Relaxed point defects in Nb2C (Pnma)

Each is one defect in a periodic cell, named by the atoms that it adds and removes. Nearby atoms may have rearranged, and its site needn't be the most stable one. Unless it was free, the lattice is the bulk crystal's, which may come from another functional.

Hg in place of one Nb atom (C24HgNb47), relaxed in LDA:
72
Lattice="0 0 -9.8364 0 9.172 4.9182 10.8074 0 0" pbc="T T T"
Nb 5.888 0.764 -8.588
Nb 8.631 2.288 -8.542
Hg 0.448 0.764 -8.284
C 4.065 0.764 -7.439
C 4.056 3.811 -7.43
C 6.764 2.291 -7.344
Nb 2.272 0.764 -6.168
Nb 4.918 2.29 -6.172
Nb 2.215 3.808 -6.215
Nb 4.926 5.339 -6.177
Nb 7.618 0.764 -6.084
Nb 10.306 2.32 -6.087
Nb 7.606 3.821 -6.085
Nb 10.321 5.351 -6.13
Nb 7.615 6.875 -6.084
C 1.404 8.325 -5.053
C 1.342 5.34 -4.954
C 9.455 0.764 -4.858
C 1.346 2.297 -4.948
C 9.452 3.827 -4.86
C 9.471 6.887 -4.881
Nb 3.209 5.354 -3.768
Nb 3.178 8.411 -3.765
Nb 0.483 0.764 -3.705
Nb 5.874 0.764 -3.676
Nb 3.19 2.296 -3.747
Nb 0.488 3.823 -3.697
Nb 5.889 3.826 -3.676
Nb 0.508 6.915 -3.739
Nb 5.898 6.887 -3.682
Nb 8.597 2.288 -3.605
Nb 8.605 5.356 -3.631
Nb 8.631 8.412 -3.624
C 4.038 0.764 -2.492
C 4.068 3.832 -2.514
C 4.056 6.889 -2.511
C 6.731 2.304 -2.424
C 6.757 5.355 -2.429
C 6.764 8.41 -2.426
Nb 2.168 0.764 -1.286
Nb 2.217 3.894 -1.329
Nb 4.926 5.362 -1.259
Nb 2.215 6.892 -1.296
Nb 4.918 8.411 -1.254
Nb 7.536 0.764 -1.18
Nb 4.9 2.3 -1.247
Nb 10.333 2.262 -1.191
Nb 7.615 3.826 -1.166
Nb 10.321 5.35 -1.212
Nb 7.606 6.879 -1.166
Nb 10.306 8.381 -1.169
C 1.404 2.375 -0.135
C 9.332 0.764 -0.025
C 9.471 3.814 0.037
C 1.342 5.36 -0.036
C 1.346 8.403 -0.03
C 9.452 6.873 0.058
Nb 3.209 5.347 1.15
Nb 3.178 2.29 1.153
Nb 0.508 3.785 1.18
Nb 5.898 3.814 1.236
Nb 0.488 6.878 1.221
Nb 5.889 6.875 1.242
Nb 3.19 8.405 1.171
Nb 8.605 5.345 1.287
Nb 8.597 8.413 1.314
C 4.068 6.869 2.404
C 6.757 5.346 2.489
C 6.731 8.397 2.494
Nb 2.217 6.806 3.589
Nb 4.9 8.401 3.671
Nb 10.333 8.438 3.727
